Relaxed structures from a DFT study of S substituting for Ni at the coincidence interface of NiAl(110) with O-terminated α-quartz SiO2(0001)

They can include metastable forms and reference structures, such as a clean host or a free molecule. Learned potentials proposed many of the starting structures, and made any amorphous part.

A periodic cell (Al92Ni91O96SSi40), relaxed in r2SCAN with the first 54 atoms held:
320
Lattice="8.5906 0 0 0 20.2483 0 -0.2055 -1.1179 22.9978" pbc="T T T"
Al 0.323 1.729 0.011
Al 5.979 9.548 0.025
Al 0.394 13.598 -0.001
Ni 4.376 11.595 0.145
Ni 4.623 15.631 0.084
Ni 7.573 15.771 0.084
Al 6.074 5.73 0.183
Ni 1.766 19.882 0.2
Ni 4.412 19.917 0.238
Ni 7.407 20.069 0.189
Ni 7.306 3.6 0.286
Ni 2.131 4.267 0.263
Ni 1.568 7.398 0.301
Ni 7.726 11.599 0.334
Ni 4.506 3.777 0.377
Ni 7.671 7.635 0.387
Ni 3.167 9.546 0.438
Ni 1.755 11.624 0.533
O 2.204 10.683 20.132
Si 1.721 12.199 20.113
Si 6.151 -0.818 20.418
Si 1.805 7.101 20.401
Si 5.924 9.851 20.381
Si 6.051 14.707 20.443
Si 1.688 17.089 20.406
Si 5.831 4.633 20.533
Si 1.35 2.234 20.606
O 5.475 0.411 21.19
O 1.165 8.38 21.202
O 6.087 8.532 21.294
O 2.344 15.921 21.348
O 1.01 3.581 21.419
O 5.422 11.062 21.354
O 6.557 13.489 21.383
O 5.229 15.69 21.448
O 6.41 18.176 21.432
O 2.326 6.003 21.451
Al 2.36 9.73 21.535
O 0.728 17.831 21.503
O 6.87 3.853 21.569
O 1.46 12.817 21.64
O 1.416 0.973 21.668
O 4.889 5.296 21.715
Al -0.101 4.444 22.546
Al 3.287 5 22.596
Al 5.874 12.322 22.563
Al 5.809 16.915 22.613
Al 5.644 0.659 22.918
Al 0.334 8.46 22.94
Al 3.006 16.685 22.894
Al 0.069 16.781 22.876
Al 2.833 0.674 22.972
Al 2.891 12.56 22.989
Ni 1.487 14.754 22.977
Ni 4.7 13.731 1.815
Ni 4.66 17.79 1.836
Ni 7.373 17.81 1.772
Ni 7.426 13.735 1.921
Al 3.176 15.741 1.943
Ni 1.737 17.764 1.903
Ni 7.421 1.644 2.006
Al 0.36 3.65 2.035
Al 0.328 15.732 1.967
Al 6.055 15.757 1.978
Al 0.269 19.817 2.047
Ni 1.719 1.555 2.066
Ni 4.567 1.605 2.076
Ni 4.492 5.668 2.058
Ni 7.558 5.651 2.059
Al 6.006 7.647 2.078
Al 3.196 7.733 2.05
Ni 7.477 9.662 2.066
Al 6.043 11.708 2.07
Ni 1.756 13.702 2.099
Al 3.123 19.81 2.124
Al 6.002 19.86 2.061
Al 6.002 3.656 2.203
Ni 1.763 5.699 2.176
Ni 4.717 9.705 2.198
Al 3.115 3.587 2.251
Al 0.371 7.701 2.265
Ni 1.695 9.721 2.323
Al 0.282 11.711 2.321
Al 3.27 11.686 2.252
Al 0.268 17.764 3.918
Al 3.186 17.763 3.942
Al 6.031 13.74 4.045
Ni 1.748 15.741 3.954
Ni 7.456 15.747 3.998
Ni 4.62 15.756 3.99
Al 6.036 17.78 3.963
Al 0.276 1.586 4.095
Al 3.14 1.575 4.14
Al 6.034 1.589 4.113
Ni 7.492 3.618 4.118
Al 0.312 5.642 4.135
Al 6.034 5.63 4.101
Ni 4.605 7.638 4.062
Ni 7.436 7.646 4.099
Al 0.292 13.74 4.109
Al 3.217 13.737 4.081
Ni 1.685 19.804 4.081
Ni 4.6 19.796 4.062
Ni 7.455 19.804 4.064
Ni 1.677 3.607 4.173
Ni 4.592 3.609 4.173
Al 3.16 5.635 4.157
Ni 1.798 7.679 4.163
Al 0.286 9.695 4.235
Al 3.221 9.688 4.211
Al 6.052 9.678 4.172
Ni 1.776 11.706 4.244
Ni 4.663 11.705 4.224
Ni 7.415 11.73 4.223
Ni 1.719 17.78 5.884
Al 0.351 15.737 6.042
Al 3.137 15.743 6.032
Al 6.034 15.748 6.049
Ni 7.487 17.749 5.981
Ni 4.573 17.788 6.002
Ni 4.607 1.6 6.146
Ni 4.609 5.593 6.145
Ni 7.485 5.649 6.138
Al 6.021 7.64 6.123
Al 0.305 7.68 6.148
Al 3.205 7.657 6.136
Ni 1.751 13.703 6.144
Al 0.291 19.799 6.114
Al 3.135 19.814 6.081
Al 6.032 19.801 6.082
Ni 1.676 1.577 6.186
Ni 7.476 1.571 6.186
Al 0.295 3.618 6.21
Al 3.118 3.599 6.161
Al 6.067 3.59 6.179
Ni 1.708 5.663 6.16
Ni 1.79 9.711 6.239
Ni 7.411 9.68 6.186
Al 0.285 11.707 6.243
Al 3.205 11.709 6.221
Ni 4.622 13.729 6.155
Ni 7.462 13.737 6.174
Ni 4.628 9.68 6.278
Al 6.059 11.726 6.26
Ni 7.591 15.748 8.032
Ni 4.485 15.784 8.027
Al 6.031 17.749 7.969
Al 0.355 17.764 7.955
Al 3.081 17.785 7.953
Al 3.149 1.566 8.107
Ni 4.528 3.593 8.149
Al 3.137 5.616 8.116
Al 6.077 5.587 8.098
Ni 4.598 7.617 8.133
Ni 1.817 7.696 8.091
Ni 7.41 7.656 8.112
Al 0.265 9.687 8.118
Ni 4.547 19.775 8.058
Ni 7.466 19.779 8.135
Al 6.042 1.518 8.166
Al 0.278 1.56 8.244
Al 0.286 5.686 8.21
Ni 4.619 11.723 8.235
Al 0.358 13.699 8.16
Al 3.205 13.723 8.18
Ni 1.723 19.824 8.229
Ni 1.714 3.595 8.279
Ni 7.555 3.592 8.281
Al 3.255 9.667 8.316
Al 6.021 9.697 8.291
Ni 1.796 11.698 8.256
Al 5.958 13.821 8.252
Ni 1.774 15.696 8.277
Ni 7.345 11.746 8.437
Ni 6.072 15.841 9.844
Ni 4.54 17.744 9.766
Ni 7.478 17.823 9.794
Ni 4.624 5.684 9.946
Ni 7.507 13.841 9.948
Ni 4.556 1.555 10.002
Ni 1.771 5.542 10.012
Ni 0.392 7.549 10.044
Ni 1.594 9.693 9.997
Ni 1.69 17.799 9.952
Ni 1.83 1.563 10.06
Al 5.959 3.584 10.076
Ni 7.406 5.557 10.132
Al 6.069 7.563 10.126
Ni 7.64 9.501 10.09
Ni 1.793 13.651 10.1
Ni 7.38 1.629 10.168
Ni 5.92 19.708 10.172
Al 0.138 -0.403 10.34
Al 3.227 11.62 10.274
Al 3.298 15.791 10.339
Al 0.255 15.871 10.312
Al 3.021 7.596 10.376
Al 0.3 11.742 10.381
Al 3.248 3.618 10.503
Al 3.299 19.732 10.453
Al 0.387 3.548 10.632
Al 6.124 11.689 10.665
S 5.713 9.455 11.291
O 4.536 12.276 11.571
O 3.168 14.502 11.63
Al 6.009 17.498 11.66
O 7.664 11.653 11.846
O 0.208 15.327 12.011
Al 5.536 0.877 12.094
O 2.782 8.085 12.24
Al 0.939 8.23 12.158
Al 1.37 18.346 12.174
O 0.33 -0.443 12.313
O 3.636 4.125 12.259
O 0.628 4.228 12.303
Al 5.246 5.409 12.274
O 7.056 5.642 12.273
O 2.924 19.195 12.524
O 7.134 1.431 12.592
Si 3.954 13.462 12.619
O 4.626 17.161 12.704
O 7.246 17.364 12.883
O 0.439 9.584 13.092
O 4.493 1.73 13.187
Si 8.34 5.251 13.16
O 4.93 6.848 13.151
Si 8.218 16.163 13.229
Si 8.132 10.895 13.254
Si 8.293 0.654 13.365
O 5.161 14.222 13.424
Si 4.034 18.43 13.434
Si 4.025 3.186 13.527
Si 3.814 7.886 13.521
O 0.595 6.666 13.681
O 2.986 12.691 13.699
O 1.002 17.22 13.677
O 5.245 19.522 13.72
O 0.806 1.695 13.915
O 5.295 4.212 13.942
O 4.42 9.294 14.05
O 0.409 12.06 13.977
O 6.809 10.511 14.082
O 7.566 15.163 14.332
O 7.652 -0.145 14.641
O 7.789 4.635 14.577
O 2.932 3.099 14.706
O 2.943 7.245 14.722
Si 1.819 12.202 14.746
Si 6.083 14.578 14.735
O 3.296 17.952 14.8
Si 5.719 9.691 14.927
Si 6.163 -0.576 15.089
Si 1.425 6.978 15.137
Si 1.821 17.401 15.134
Si 1.728 2.114 15.17
Si 6.324 4.428 15.219
O 2.081 10.777 15.489
O 6.225 13.194 15.548
O 6.324 8.336 15.594
O 5.433 15.701 15.72
O 1.736 15.936 15.718
O 2.218 0.72 15.823
O 0.917 8.341 15.844
O 6.146 18.263 15.838
O 1.653 13.324 15.894
O 5.471 0.569 15.981
O 5.849 5.727 16.033
O 6.231 3.102 16.107
O 1.403 5.684 16.093
O 5.274 10.717 16.085
O 1.142 18.509 16.071
O 0.965 3.004 16.288
Si 1.535 9.683 16.566
Si 6.064 7.191 16.702
Si 5.711 12.151 16.675
Si 1.611 14.686 16.73
Si 5.756 16.953 16.706
Si 1.709 -0.419 16.85
Si 5.681 1.837 16.951
Si 1.237 4.395 17.07
O 4.37 12.694 17.38
O 2.795 9.258 17.474
O 0.341 10.301 17.471
O 0.218 14.778 17.545
O 4.26 2.22 17.621
O 7.384 7.088 17.639
O 4.756 7.522 17.578
O 7.052 16.698 17.643
O 4.415 17.223 17.58
O 2.983 -0.812 17.744
O 0.466 0.135 17.694
O 6.906 11.985 17.731
O 2.89 14.813 17.701
O -0.116 4.658 17.928
O 2.575 4.233 18.004
O 6.76 1.449 18.065
Si 3.857 8.549 18.45
Si 8.039 11.16 18.517
Si 3.838 13.756 18.46
Si 8.142 15.892 18.52
Si 3.876 18.386 18.584
Si 3.597 3.186 18.734
Si 7.951 5.996 18.684
Si 8.037 0.768 18.76
O 0.793 16.761 19.09
O 4.811 9.605 19.207
O 0.368 12.291 19.243
O 5.118 14.416 19.162
O 5.208 19.062 19.157
O 0.651 6.567 19.432
O 4.84 3.893 19.506
O 0.175 1.963 19.552
O 3.06 7.678 19.565
O 7.328 10.217 19.624
O 2.93 13.099 19.592
O 6.745 5.646 19.696
O 7.587 -0.395 19.776
O 2.76 2.33 19.819
O 7.415 15.321 19.832
O 2.964 17.895 19.819

A periodic cell (Al92Ni91O96SSi40), relaxed in r2SCAN with the first 54 atoms held:
320
Lattice="8.5906 0 0 0 20.2483 0 -0.2055 -1.1179 22.9978" pbc="T T T"
Al 0.323 1.729 0.011
Al 5.979 9.548 0.025
Al 0.394 13.598 -0.001
Ni 4.376 11.595 0.145
Ni 4.623 15.631 0.084
Ni 7.573 15.771 0.084
Al 6.074 5.73 0.183
Ni 1.766 19.882 0.2
Ni 4.412 19.917 0.238
Ni 7.407 20.069 0.189
Ni 7.306 3.6 0.286
Ni 2.131 4.267 0.263
Ni 1.568 7.398 0.301
Ni 7.726 11.599 0.334
Ni 4.506 3.777 0.377
Ni 7.671 7.635 0.387
Ni 3.167 9.546 0.438
Ni 1.755 11.624 0.533
O 2.204 10.683 20.132
Si 1.721 12.199 20.113
Si 6.151 -0.818 20.418
Si 1.805 7.101 20.401
Si 5.924 9.851 20.381
Si 6.051 14.707 20.443
Si 1.688 17.089 20.406
Si 5.831 4.633 20.533
Si 1.35 2.234 20.606
O 5.475 0.411 21.19
O 1.165 8.38 21.202
O 6.087 8.532 21.294
O 2.344 15.921 21.348
O 1.01 3.581 21.419
O 5.422 11.062 21.354
O 6.557 13.489 21.383
O 5.229 15.69 21.448
O 6.41 18.176 21.432
O 2.326 6.003 21.451
Al 2.36 9.73 21.535
O 0.728 17.831 21.503
O 6.87 3.853 21.569
O 1.46 12.817 21.64
O 1.416 0.973 21.668
O 4.889 5.296 21.715
Al -0.101 4.444 22.546
Al 3.287 5 22.596
Al 5.874 12.322 22.563
Al 5.809 16.915 22.613
Al 5.644 0.659 22.918
Al 0.334 8.46 22.94
Al 3.006 16.685 22.894
Al 0.069 16.781 22.876
Al 2.833 0.674 22.972
Al 2.891 12.56 22.989
Ni 1.487 14.754 22.977
Ni 4.696 13.735 1.823
Ni 4.656 17.792 1.834
Ni 7.372 17.815 1.772
Ni 7.423 13.74 1.915
Al 3.17 15.748 1.941
Ni 1.732 17.77 1.9
Ni 7.42 1.649 2.018
Al 0.358 3.654 2.035
Al 0.326 15.738 1.968
Al 6.053 15.763 1.974
Al 0.265 19.825 2.047
Ni 1.714 1.56 2.07
Ni 4.561 1.609 2.086
Ni 4.49 5.673 2.057
Ni 7.553 5.653 2.061
Al 3.195 7.736 2.055
Al 6.004 7.651 2.079
Ni 7.478 9.664 2.055
Al 6.044 11.712 2.066
Ni 1.754 13.709 2.095
Al 3.12 19.818 2.122
Al 5.995 19.867 2.062
Al 5.996 3.659 2.203
Ni 1.761 5.704 2.177
Ni 4.72 9.709 2.19
Al 3.268 11.691 2.248
Al 3.111 3.591 2.251
Al 0.369 7.701 2.265
Ni 1.688 9.72 2.313
Al 0.28 11.72 2.317
Al 0.263 17.776 3.916
Al 3.174 17.777 3.938
Al 6.025 13.754 4.041
Ni 1.743 15.761 3.965
Ni 4.612 15.778 3.976
Ni 7.45 15.758 3.99
Al 6.026 17.798 3.957
Al 0.281 1.597 4.111
Al 6.018 1.599 4.127
Ni 7.482 3.616 4.115
Al 0.306 5.646 4.133
Al 6.029 5.638 4.095
Ni 4.609 7.655 4.077
Ni 7.433 7.656 4.098
Al 0.292 13.756 4.108
Al 3.212 13.752 4.076
Ni 1.682 19.812 4.074
Ni 4.58 19.813 4.068
Ni 7.446 19.82 4.064
Al 3.118 1.587 4.152
Ni 1.677 3.618 4.178
Ni 4.577 3.613 4.17
Al 3.161 5.647 4.155
Ni 1.79 7.677 4.175
Al 0.28 9.705 4.215
Al 3.211 9.698 4.197
Al 6.064 9.696 4.16
Ni 1.772 11.717 4.229
Ni 4.659 11.719 4.213
Ni 7.418 11.753 4.217
Ni 1.709 17.805 5.904
Al 0.341 15.753 6.044
Al 3.129 15.764 6.037
Al 6.024 15.767 6.029
Ni 4.548 17.804 5.983
Ni 7.482 17.77 5.963
Ni 4.616 5.619 6.131
Ni 7.476 5.653 6.123
Al 3.201 7.679 6.146
Al 6.029 7.663 6.127
Ni 1.763 13.725 6.144
Al 0.266 19.821 6.095
Al 3.128 19.835 6.093
Al 6.006 19.828 6.083
Ni 4.548 1.62 6.163
Ni 7.474 1.591 6.184
Al 0.283 3.634 6.2
Al 3.112 3.625 6.173
Al 6.051 3.609 6.182
Ni 1.705 5.694 6.157
Al 0.294 7.695 6.154
Ni 1.741 9.72 6.216
Ni 4.632 9.697 6.218
Ni 7.457 9.705 6.184
Al 0.294 11.733 6.235
Al 3.2 11.726 6.212
Al 6.046 11.748 6.238
Ni 4.604 13.756 6.15
Ni 7.455 13.757 6.166
Ni 1.67 1.599 6.272
Al 6.012 17.792 7.904
Ni 4.5 15.8 8.016
Ni 7.545 15.766 8.017
Al 0.317 17.765 7.961
Al 3.083 17.805 7.974
Al 5.996 1.557 8.1
Al 6.077 5.63 8.088
Al 3.172 5.662 8.117
Ni 1.793 7.693 8.119
Ni 7.422 7.698 8.136
Al 0.36 13.752 8.144
Ni 1.668 19.786 8.104
Ni 4.509 19.815 8.11
Ni 7.452 19.818 8.133
Al 3.072 1.591 8.243
Ni 4.495 3.608 8.165
Ni 1.69 3.705 8.215
Al 0.261 5.725 8.202
Ni 4.607 7.677 8.151
Al 0.29 9.704 8.2
Al 3.183 9.697 8.186
Al 6.065 9.722 8.175
Al 3.209 13.743 8.195
Al 5.957 13.824 8.229
Al 0.295 1.577 8.33
Ni 7.582 3.603 8.292
Ni 1.788 11.743 8.252
Ni 4.623 11.717 8.258
Ni 7.406 11.781 8.338
Ni 1.775 15.734 8.312
Ni 4.617 17.712 9.749
Ni 7.37 17.759 9.765
Ni 7.497 13.807 9.938
Ni 6.052 15.768 9.877
Ni 1.655 17.871 9.947
Ni 4.658 1.614 10.028
Ni 1.771 5.669 9.982
Ni 4.684 5.766 9.96
Ni 4.657 9.681 10.018
Ni 7.23 1.61 10.067
Al 5.982 3.659 10.059
Ni 7.368 5.686 10.125
Ni 0.336 7.666 10.051
Ni 7.456 9.64 10.095
Ni 1.724 9.741 10.053
Ni 1.779 13.673 10.1
Al 6.069 7.729 10.236
Ni 5.916 19.715 10.23
Al 3.252 11.652 10.343
Al 0.305 11.773 10.326
Al 3.291 15.817 10.347
Al 0.238 15.87 10.317
Al -0.074 -0.488 10.375
Al 3.126 7.706 10.415
Al 0.316 3.711 10.504
Al 3.29 3.861 10.527
Al 3.393 19.615 10.528
Al 6.039 11.761 10.56
S 2.475 1.625 10.705
O 4.571 12.369 11.622
O 7.637 11.303 11.694
O 3.16 14.561 11.661
Al 5.998 17.487 11.685
O 0.229 15.379 12.032
Al 5.641 0.93 12.118
Al 0.947 8.036 12.204
Al 1.383 18.396 12.172
O 0.331 -0.388 12.29
O 0.621 4.136 12.251
O 3.668 4.196 12.308
Al 5.292 5.427 12.293
O 7.095 5.605 12.301
O 2.775 7.973 12.296
O 2.966 19.212 12.516
O 7.163 1.511 12.745
Si 3.954 13.531 12.653
O 4.629 17.168 12.749
O 7.248 17.401 12.899
O 4.508 1.752 13.15
O 0.461 9.424 13.099
Si 8.378 5.161 13.155
O 5.019 6.888 13.155
Si 8.157 10.735 13.175
Si 8.231 16.21 13.245
Si 8.329 0.673 13.414
Si 4.06 3.201 13.539
Si 3.84 7.852 13.539
O 5.147 14.289 13.474
Si 4.059 18.452 13.466
O 0.667 6.58 13.669
O 2.973 12.731 13.705
O 1.007 17.28 13.686
O 0.42 11.968 13.809
O 5.274 19.534 13.751
O 0.88 1.672 13.95
O 5.34 4.206 13.963
O 4.422 9.293 13.996
O 6.815 10.426 13.997
O 7.579 15.207 14.348
O 7.846 4.572 14.586
O 7.71 -0.186 14.666
O 2.984 3.092 14.735
Si 1.772 12.191 14.682
O 3.011 7.187 14.762
Si 6.1 14.617 14.761
O 3.294 17.998 14.821
Si 5.713 9.683 14.89
Si 6.203 -0.57 15.108
Si 1.478 6.938 15.144
Si 1.828 17.413 15.145
Si 1.787 2.1 15.206
Si 6.373 4.416 15.233
O 2.038 10.783 15.462
O 6.304 8.35 15.604
O 6.261 13.223 15.555
O 1.747 15.927 15.68
O 0.956 8.312 15.821
O 1.518 13.316 15.816
O 5.449 15.719 15.761
O 2.261 0.701 15.856
O 6.149 18.282 15.877
O 5.516 0.596 15.974
O 5.908 5.736 16.017
O 5.281 10.753 16.007
O 1.425 5.659 16.108
O 1.153 18.49 16.122
O 6.262 3.119 16.155
O 1.009 2.983 16.319
Si 1.548 9.668 16.547
Si 6.078 7.194 16.707
Si 5.735 12.155 16.652
Si 1.579 14.666 16.68
Si 5.757 16.974 16.742
Si 1.713 -0.423 16.879
Si 5.692 1.846 16.971
Si 1.251 4.381 17.095
O 2.833 9.261 17.433
O 4.401 12.673 17.387
O 0.361 10.253 17.481
O 0.203 14.799 17.518
O 4.257 2.222 17.618
O 7.4 7.1 17.644
O 4.767 7.498 17.589
O 2.875 14.747 17.634
O 4.399 17.225 17.596
O 0.455 0.146 17.689
O 6.933 11.943 17.693
O 7.047 16.73 17.685
O 2.976 -0.799 17.791
O -0.115 4.655 17.928
O 2.581 4.239 18.038
O 6.744 1.445 18.103
Si 3.865 8.543 18.44
Si 3.84 13.743 18.445
Si 8.055 11.135 18.51
Si 8.144 15.896 18.523
Si 3.874 18.389 18.605
Si 3.602 3.177 18.745
Si 7.952 5.995 18.684
Si 8.036 0.768 18.772
O 0.805 16.753 19.088
O 4.817 9.6 19.2
O 0.375 12.279 19.228
O 5.104 14.428 19.161
O 5.217 19.061 19.154
O 0.65 6.557 19.44
O 4.848 3.878 19.513
O 3.046 7.685 19.548
O 0.177 1.968 19.551
O 7.33 10.213 19.625
O 2.927 13.1 19.584
O 6.738 5.646 19.687
O 7.594 -0.399 19.787
O 2.764 2.317 19.824
O 7.423 15.305 19.829
O 2.971 17.896 19.843

A periodic cell (Al92Ni91O96SSi40), relaxed in r2SCAN with the first 54 atoms held:
320
Lattice="8.5906 0 0 0 20.2483 0 -0.2055 -1.1179 22.9978" pbc="T T T"
Al 0.323 1.729 0.011
Al 5.979 9.548 0.025
Al 0.394 13.598 -0.001
Ni 4.376 11.595 0.145
Ni 4.623 15.631 0.084
Ni 7.573 15.771 0.084
Al 6.074 5.73 0.183
Ni 1.766 19.882 0.2
Ni 4.412 19.917 0.238
Ni 7.407 20.069 0.189
Ni 7.306 3.6 0.286
Ni 2.131 4.267 0.263
Ni 1.568 7.398 0.301
Ni 7.726 11.599 0.334
Ni 4.506 3.777 0.377
Ni 7.671 7.635 0.387
Ni 3.167 9.546 0.438
Ni 1.755 11.624 0.533
O 2.204 10.683 20.132
Si 1.721 12.199 20.113
Si 6.151 -0.818 20.418
Si 1.805 7.101 20.401
Si 5.924 9.851 20.381
Si 6.051 14.707 20.443
Si 1.688 17.089 20.406
Si 5.831 4.633 20.533
Si 1.35 2.234 20.606
O 5.475 0.411 21.19
O 1.165 8.38 21.202
O 6.087 8.532 21.294
O 2.344 15.921 21.348
O 1.01 3.581 21.419
O 5.422 11.062 21.354
O 6.557 13.489 21.383
O 5.229 15.69 21.448
O 6.41 18.176 21.432
O 2.326 6.003 21.451
Al 2.36 9.73 21.535
O 0.728 17.831 21.503
O 6.87 3.853 21.569
O 1.46 12.817 21.64
O 1.416 0.973 21.668
O 4.889 5.296 21.715
Al -0.101 4.444 22.546
Al 3.287 5 22.596
Al 5.874 12.322 22.563
Al 5.809 16.915 22.613
Al 5.644 0.659 22.918
Al 0.334 8.46 22.94
Al 3.006 16.685 22.894
Al 0.069 16.781 22.876
Al 2.833 0.674 22.972
Al 2.891 12.56 22.989
Ni 1.487 14.754 22.977
Ni 4.694 13.75 1.822
Ni 4.654 17.812 1.835
Ni 7.371 17.832 1.772
Ni 7.417 13.756 1.91
Al 3.17 15.771 1.942
Ni 1.732 17.794 1.903
Ni 1.719 1.583 2.049
Ni 7.417 1.672 1.995
Al 0.359 3.681 2.029
Al 0.321 15.764 1.97
Al 6.049 15.786 1.975
Al 0.266 19.846 2.034
Al 5.996 19.89 2.05
Ni 4.558 1.637 2.059
Ni 4.491 5.693 2.07
Ni 7.549 5.675 2.075
Al 6 7.672 2.089
Al 3.188 7.757 2.072
Ni 7.471 9.682 2.069
Al 6.041 11.73 2.06
Ni 1.748 13.736 2.083
Al 3.119 19.841 2.113
Al 3.11 3.627 2.249
Al 5.998 3.694 2.201
Ni 1.751 5.721 2.188
Ni 4.71 9.731 2.201
Al 3.262 11.717 2.244
Al 0.366 7.732 2.274
Ni 1.691 9.751 2.327
Al 0.276 11.745 2.313
Al 0.264 17.818 3.919
Al 3.167 17.821 3.941
Al 6.018 13.806 4.034
Ni 1.739 15.79 3.961
Ni 4.608 15.829 3.987
Ni 7.44 15.815 3.995
Al 6.026 17.844 3.956
Ni 4.586 19.859 4.041
Ni 7.451 19.868 4.039
Al 3.129 1.64 4.114
Al 0.276 1.654 4.062
Al 6.025 1.653 4.085
Ni 7.488 3.676 4.104
Al 6.023 5.694 4.118
Ni 4.6 7.706 4.102
Ni 7.428 7.706 4.125
Al 0.276 13.805 4.092
Al 3.207 13.801 4.063
Ni 1.677 19.865 4.053
Ni 1.676 3.683 4.179
Ni 4.579 3.669 4.162
Al 0.305 5.706 4.159
Al 3.155 5.705 4.169
Ni 1.787 7.736 4.188
Al 6.051 9.743 4.183
Al 0.279 9.754 4.235
Al 3.196 9.751 4.224
Ni 1.762 11.768 4.22
Ni 4.651 11.773 4.191
Ni 7.403 11.797 4.204
Ni 1.704 17.884 5.905
Al 0.335 15.841 6.036
Al 3.121 15.85 6.033
Al 6.009 15.854 6.039
Ni 7.476 17.848 5.98
Ni 4.552 17.893 5.988
Al 3.123 19.914 6.05
Al 6.029 19.901 6.039
Ni 1.664 1.674 6.137
Ni 4.591 1.707 6.101
Ni 7.475 1.681 6.127
Ni 1.744 13.801 6.114
Ni 4.592 13.843 6.13
Ni 7.434 13.844 6.149
Al 0.271 19.895 6.075
Al 0.294 3.726 6.202
Al 3.108 3.706 6.165
Al 6.058 3.707 6.16
Ni 4.588 5.698 6.169
Ni 1.716 5.768 6.201
Ni 7.471 5.753 6.159
Al 0.295 7.778 6.177
Al 3.189 7.759 6.188
Al 6.001 7.754 6.164
Ni 7.457 9.792 6.211
Al 0.275 11.811 6.211
Al 3.177 11.809 6.195
Al 6.029 11.827 6.225
Ni 1.722 9.804 6.28
Ni 4.59 9.787 6.254
Al 6.007 17.876 7.941
Ni 4.565 -0.339 7.994
Ni 4.462 15.916 8.037
Ni 7.552 15.882 8.016
Al 0.33 17.888 7.972
Al 3.065 17.921 7.956
Ni 1.676 -0.302 8.142
Ni 7.454 -0.335 8.097
Al 3.13 1.692 8.064
Al 6.027 1.651 8.081
Ni 4.542 3.717 8.122
Al 6.077 5.755 8.125
Ni 7.433 7.834 8.134
Al 0.319 13.885 8.107
Al 0.272 1.696 8.189
Ni 7.531 3.736 8.239
Al 3.149 5.735 8.188
Al 0.257 5.802 8.221
Ni 1.773 7.765 8.156
Ni 4.541 7.78 8.243
Al 6.022 9.816 8.181
Ni 4.572 11.817 8.22
Ni 1.711 11.874 8.21
Al 3.179 13.868 8.153
Al 5.944 13.946 8.198
Ni 1.704 3.744 8.31
Al 0.322 9.784 8.33
Al 3.127 9.809 8.286
Ni 7.449 11.871 8.282
Ni 1.767 15.849 8.307
Ni 4.542 17.881 9.749
Ni 6.037 15.954 9.84
Ni 7.407 17.958 9.784
Ni 4.572 1.715 9.926
Ni 1.804 1.678 10.012
Ni 7.346 1.727 10.044
Ni 1.69 5.741 10.048
Ni 4.695 5.791 9.988
Ni 1.71 13.851 10.043
Ni 7.449 13.931 9.955
Ni 1.673 17.974 9.981
Ni 5.909 -0.394 10.146
Al 5.975 3.7 10.057
Ni 0.252 7.702 10.079
Ni 4.696 9.782 10.124
Ni 7.316 9.787 10.12
Al 3.265 -0.343 10.164
Ni 7.425 5.668 10.18
Al 6.106 7.763 10.245
Al 3.227 12.001 10.234
Al 0.26 11.97 10.304
Al 5.904 12.038 10.315
Al 0.208 16.038 10.273
Al 0.086 -0.282 10.373
Al 3.085 7.748 10.434
Al 3.236 3.77 10.485
Al 3.249 15.987 10.452
Al 0.376 3.626 10.619
S 2.808 10.063 11.218
O 4.538 12.609 11.509
O 8.15 10.927 11.573
O 3.064 14.707 11.73
Al 5.97 17.707 11.686
O 0.045 15.4 11.922
Al 5.562 1.04 11.997
Al 1.334 18.455 12.246
O 0.209 -0.381 12.304
O 3.64 4.152 12.277
Al 5.294 5.323 12.317
O 7.097 5.457 12.349
O 2.775 7.587 12.325
Al 0.948 7.704 12.297
O 0.658 4.058 12.359
O 4.462 17.261 12.495
Si 3.886 13.631 12.653
O 7.035 1.503 12.803
O 7.115 17.382 12.951
O 2.704 19.201 12.999
O 4.36 1.679 13.075
Si 8.321 10.456 13.128
O 5.067 6.753 13.235
O 0.556 9.1 13.231
Si 8.134 16.194 13.209
Si 8.352 5.025 13.25
Si 8.207 0.65 13.451
Si 3.974 3.135 13.514
O 5.07 14.352 13.502
Si 3.927 18.337 13.549
Si 3.844 7.678 13.576
O 2.94 12.737 13.67
O 0.924 17.171 13.665
O 0.644 6.434 13.766
O 6.847 10.221 13.769
O 0.46 11.739 13.822
O 5.178 19.344 13.86
O 0.757 1.638 14.011
O 5.286 4.085 13.975
O 4.41 9.146 13.972
O 7.546 15.146 14.299
O 7.617 -0.242 14.685
O 2.897 3.057 14.709
O 7.787 4.452 14.664
Si 1.791 12.098 14.668
O 3.011 7.063 14.823
Si 5.754 9.587 14.771
Si 6.074 14.604 14.762
O 3.348 17.541 14.855
Si 1.782 17.267 15.118
Si 6.122 -0.64 15.157
Si 1.727 2.05 15.22
Si 1.476 6.856 15.222
Si 6.289 4.343 15.263
O 2.125 10.716 15.473
O 6.238 13.201 15.529
O 6.333 8.296 15.58
O 1.523 15.834 15.734
O 5.36 10.722 15.844
O 1.464 13.21 15.799
O 5.472 15.7 15.787
O 2.265 0.675 15.861
O 0.989 8.244 15.889
O 5.437 0.575 15.961
O 5.84 5.696 15.997
O 6.136 18.283 16.043
O 1.189 18.465 16.003
O 6.173 3.094 16.238
O 1.392 5.589 16.192
O 0.984 2.914 16.375
Si 1.601 9.619 16.561
Si 5.769 12.082 16.595
Si 6.088 7.144 16.683
Si 1.553 14.542 16.692
Si 1.75 -0.502 16.834
Si 5.79 16.911 16.81
Si 5.671 1.768 17.002
Si 1.238 4.3 17.16
O 2.89 9.22 17.434
O 4.458 12.543 17.416
O 0.431 10.214 17.509
O 2.94 14.636 17.515
O 7.427 7.005 17.59
O 4.82 7.471 17.62
O 6.989 11.858 17.607
O 0.526 0.019 17.732
O 4.261 2.105 17.717
O 0.256 14.628 17.657
O 7.137 16.622 17.654
O 4.474 17.09 17.743
O 3.038 19.316 17.684
O 6.804 1.345 18.044
O -0.104 4.575 18.03
O 2.596 4.167 18.062
Si 3.878 13.672 18.41
Si 3.9 8.508 18.453
Si 8.083 11.095 18.498
Si 8.194 15.812 18.549
Si 3.901 18.333 18.619
Si 7.96 5.96 18.696
Si 8.088 0.703 18.758
Si 3.622 3.126 18.784
O 0.845 16.706 19.081
O 4.819 9.594 19.209
O 0.362 12.251 19.246
O 5.124 14.379 19.153
O 5.216 19.072 19.155
O 0.651 6.567 19.434
O 0.22 1.932 19.514
O 4.873 3.863 19.508
O 3.063 7.666 19.561
O 7.328 10.196 19.615
O 2.914 13.102 19.553
O 6.737 5.664 19.707
O 7.609 -0.413 19.814
O 2.798 2.31 19.899
O 7.429 15.322 19.872
O 2.96 17.931 19.863
